Relaxed structures: Sc6WO12

Biaxial strain was applied to Sc6WO12 in the (0001) plane. Positive strain is tensile. The atoms and the rest of the lattice relaxed, so that the only stress is the imposed one.

Sc6WO12 (R-3), relaxed in HSE06 (VASP):
{"group": "R-3", "cell": {"a": 9.256, "c": 8.738}, "sites": [["O", "18f", 0.0231, 0.8395, 0.8799], ["O", "18f", 0.0239, 0.8068, 0.3948], ["Sc", "18f", 0.0326, 0.7834, 0.6392], ["W", "3a", 0, 0, 0]]}

Sc6WO12 (R-3), relaxed in PBEsol (VASP):
{"group": "R-3", "cell": {"a": 9.217, "c": 8.71}, "sites": [["O", "18f", 0.0247, 0.8079, 0.3945], ["O", "18f", 0.0249, 0.839, 0.8789], ["Sc", "18f", 0.0332, 0.7827, 0.6383], ["W", "3a", 0, 0, 0]]}

Sc6WO12 (R-3), -2.4% biaxial strain in the (0001) plane, relaxed in HSE06 (VASP):
{"group": "R-3", "cell": {"a": 9.034, "c": 8.903}, "sites": [["O", "18f", 0.0262, 0.8084, 0.3969], ["O", "18f", 0.0303, 0.8415, 0.881], ["Sc", "18f", 0.035, 0.7832, 0.6392], ["W", "3a", 0, 0, 0]]}

Sc6WO12 (R-3), -2.4% biaxial strain in the (0001) plane, relaxed in PBEsol (VASP):
{"group": "R-3", "cell": {"a": 8.996, "c": 8.877}, "sites": [["O", "18f", 0.0269, 0.8094, 0.397], ["O", "18f", 0.032, 0.8411, 0.8799], ["Sc", "18f", 0.0356, 0.7825, 0.6384], ["W", "3a", 0, 0, 0]]}

Sc6WO12 (R-3), -2.4% biaxial strain in the (0001) plane, relaxed in r2SCAN (VASP):
{"group": "R-3", "cell": {"a": 9.047, "c": 8.917}, "sites": [["O", "18f", 0.0265, 0.809, 0.3968], ["O", "18f", 0.0316, 0.8416, 0.8807], ["Sc", "18f", 0.0355, 0.7831, 0.6394], ["W", "3a", 0, 0, 0]]}

Sc6WO12 (R-3), -1.2% biaxial strain in the (0001) plane, relaxed in HSE06 (VASP):
{"group": "R-3", "cell": {"a": 9.145, "c": 8.817}, "sites": [["O", "18f", 0.0251, 0.8077, 0.3958], ["O", "18f", 0.0268, 0.8405, 0.8804], ["Sc", "18f", 0.0338, 0.7833, 0.6392], ["W", "3a", 0, 0, 0]]}

Sc6WO12 (R-3), -1.2% biaxial strain in the (0001) plane, relaxed in PBEsol (VASP):
{"group": "R-3", "cell": {"a": 9.106, "c": 8.791}, "sites": [["O", "18f", 0.0258, 0.8087, 0.3957], ["O", "18f", 0.0286, 0.8401, 0.8794], ["Sc", "18f", 0.0345, 0.7826, 0.6384], ["W", "3a", 0, 0, 0]]}

Sc6WO12 (R-3), -1.2% biaxial strain in the (0001) plane, relaxed in r2SCAN (VASP):
{"group": "R-3", "cell": {"a": 9.158, "c": 8.831}, "sites": [["O", "18f", 0.0255, 0.8083, 0.3956], ["O", "18f", 0.0283, 0.8407, 0.8802], ["Sc", "18f", 0.0344, 0.7833, 0.6393], ["W", "3a", 0, 0, 0]]}

Sc6WO12 (R-3), +1.2% biaxial strain in the (0001) plane, relaxed in HSE06 (VASP):
{"group": "R-3", "cell": {"a": 9.367, "c": 8.664}, "sites": [["O", "18f", 0.0193, 0.8385, 0.8794], ["O", "18f", 0.0227, 0.8057, 0.394], ["Sc", "18f", 0.0312, 0.7835, 0.6392], ["W", "3a", 0, 0, 0]]}

Sc6WO12 (R-3), +1.2% biaxial strain in the (0001) plane, relaxed in PBEsol (VASP):
{"group": "R-3", "cell": {"a": 9.327, "c": 8.636}, "sites": [["O", "18f", 0.0211, 0.8379, 0.8785], ["O", "18f", 0.0234, 0.8069, 0.3935], ["Sc", "18f", 0.0318, 0.7828, 0.6382], ["W", "3a", 0, 0, 0]]}

Sc6WO12 (R-3), +1.2% biaxial strain in the (0001) plane, relaxed in r2SCAN (VASP):
{"group": "R-3", "cell": {"a": 9.381, "c": 8.68}, "sites": [["O", "18f", 0.0211, 0.8387, 0.8792], ["O", "18f", 0.0232, 0.8064, 0.3936], ["Sc", "18f", 0.032, 0.7835, 0.6392], ["W", "3a", 0, 0, 0]]}

Sc6WO12 (R-3), +2.4% biaxial strain in the (0001) plane, relaxed in HSE06 (VASP):
{"group": "R-3", "cell": {"a": 9.479, "c": 8.596}, "sites": [["O", "18f", 0.0157, 0.8377, 0.8788], ["O", "18f", 0.0215, 0.8045, 0.3933], ["Sc", "18f", 0.0299, 0.7835, 0.6392], ["W", "3a", 0, 0, 0]]}

Sc6WO12 (R-3), +2.4% biaxial strain in the (0001) plane, relaxed in PBEsol (VASP):
{"group": "R-3", "cell": {"a": 9.438, "c": 8.568}, "sites": [["O", "18f", 0.0172, 0.8369, 0.878], ["O", "18f", 0.0221, 0.8058, 0.3926], ["Sc", "18f", 0.0304, 0.7828, 0.6382], ["W", "3a", 0, 0, 0]]}

Sc6WO12 (R-3), +2.4% biaxial strain in the (0001) plane, relaxed in r2SCAN (VASP):
{"group": "R-3", "cell": {"a": 9.492, "c": 8.612}, "sites": [["O", "18f", 0.0175, 0.8378, 0.8788], ["O", "18f", 0.0219, 0.8052, 0.3929], ["Sc", "18f", 0.0306, 0.7835, 0.6391], ["W", "3a", 0, 0, 0]]}

Sc6WO12 (R-3), +2.4% biaxial strain in the (0001) plane, other dimensions held, relaxed in HSE06 (VASP):
{"group": "R-3", "cell": {"a": 9.479, "c": 8.738}, "sites": [["O", "18f", 0.015, 0.8375, 0.8793], ["O", "18f", 0.0216, 0.8046, 0.3943], ["Sc", "18f", 0.0296, 0.7837, 0.6392], ["W", "3a", 0, 0, 0]]}

Sc6WO12 (R-3), +2.4% biaxial strain in the (0001) plane, other dimensions held, relaxed in PBEsol (VASP):
{"group": "R-3", "cell": {"a": 9.438, "c": 8.71}, "sites": [["O", "18f", 0.0163, 0.8366, 0.8784], ["O", "18f", 0.0222, 0.8057, 0.3938], ["Sc", "18f", 0.03, 0.7829, 0.6383], ["W", "3a", 0, 0, 0]]}

Sc6WO12 (R-3), +2.4% biaxial strain in the (0001) plane, other dimensions held, relaxed in r2SCAN (VASP):
{"group": "R-3", "cell": {"a": 9.492, "c": 8.753}, "sites": [["O", "18f", 0.0166, 0.8375, 0.8791], ["O", "18f", 0.022, 0.8052, 0.3939], ["Sc", "18f", 0.0303, 0.7836, 0.6392], ["W", "3a", 0, 0, 0]]}
